Relaxed crystal structures

CdZnO2 (P3m1), relaxed in r2SCAN:
{"group": "P3m1", "cell": {"a": 3.381, "c": 5.623}, "sites": [["Cd", "1a", 0, 0, 0], ["Zn", "1b", "1/3", "2/3", 0.4928], ["O", "1a", 0, 0, 0.391], ["O", "1b", "1/3", "2/3", 0.8371]]}

CdZnSb2 (Pca21), relaxed in r2SCAN:
{"group": "Pca2_1", "cell": {"a": 8.04, "b": 6.425, "c": 8.349}, "sites": [["Zn", "4a", 0.1052, 0.2035, 0.87], ["Cd", "4a", 0.8767, 0.2977, 0.1317], ["Sb", "4a", 0.0617, 0.8917, 0.1021], ["Sb", "4a", 0.9027, 0.6136, 0.8904]]}

IrZnIn2 (P42/mnm), relaxed in r2SCAN:
{"group": "P4_2/mnm", "cell": {"a": 6.763, "c": 7.335}, "sites": [["Ir", "4f", 0.3411, 0.3411, 0], ["Zn", "4c", 0, 0.5, 0], ["In", "8j", 0.164, 0.164, 0.2714]]}

IrZnTl2 (P42/mnm), relaxed in r2SCAN:
{"group": "P4_2/mnm", "cell": {"a": 6.814, "c": 7.673}, "sites": [["Ir", "4f", 0.3396, 0.3396, 0], ["Zn", "4c", 0, 0.5, 0], ["Tl", "8j", 0.1668, 0.1668, 0.2715]]}

CdZnAs2 (Pca21), relaxed in r2SCAN:
{"group": "Pca2_1", "cell": {"a": 7.537, "b": 5.968, "c": 7.734}, "sites": [["Zn", "4a", 0.1183, 0.1881, 0.87], ["Cd", "4a", 0.8644, 0.3037, 0.1421], ["As", "4a", 0.0503, 0.8875, 0.0996], ["As", "4a", 0.9073, 0.6237, 0.9021]]}

ZnSnSb2 (R32), relaxed in r2SCAN:
{"group": "R32", "cell": {"a": 10.998, "c": 13.586}, "sites": [["Zn", "9d", 0.7464, 0, 0], ["Sb", "9d", 0.2344, 0, 0], ["Sn", "9e", 0.2491, 0, 0.5], ["Sb", "9e", 0.7328, 0, 0.5]]}

MgZnSb2 (Pca21), relaxed in r2SCAN:
{"group": "Pca2_1", "cell": {"a": 8.128, "b": 6.215, "c": 8.356}, "sites": [["Zn", "4a", 0.0969, 0.2199, 0.87], ["Mg", "4a", 0.8716, 0.2929, 0.1466], ["Sb", "4a", 0.0595, 0.8994, 0.099], ["Sb", "4a", 0.8992, 0.6053, 0.894]]}

CdZnSb2 (P21/c), relaxed in r2SCAN:
{"group": "P2_1/c", "cell": {"a": 6.395, "b": 8.01, "c": 8.39, "beta": 90.05}, "sites": [["Zn", "4e", 0.4623, 0.1088, 0.8698], ["Cd", "4e", 0.0452, 0.8841, 0.367], ["Sb", "4e", 0.1555, 0.0747, 0.0959], ["Sb", "4e", 0.3741, 0.9171, 0.6133]]}

HgZnSb2 (P21/c), relaxed in r2SCAN:
{"group": "P2_1/c", "cell": {"a": 6.551, "b": 7.959, "c": 8.309, "beta": 90.36}, "sites": [["Zn", "4e", 0.4502, 0.1111, 0.8685], ["Hg", "4e", 0.0589, 0.8749, 0.3677], ["Sb", "4e", 0.1542, 0.0737, 0.0971], ["Sb", "4e", 0.3789, 0.9139, 0.6129]]}

RhZnIn2 (P42/mnm), relaxed in r2SCAN:
{"group": "P4_2/mnm", "cell": {"a": 6.742, "c": 7.277}, "sites": [["Rh", "4f", 0.3438, 0.3438, 0], ["Zn", "4c", 0, 0.5, 0], ["In", "8j", 0.1645, 0.1645, 0.2695]]}
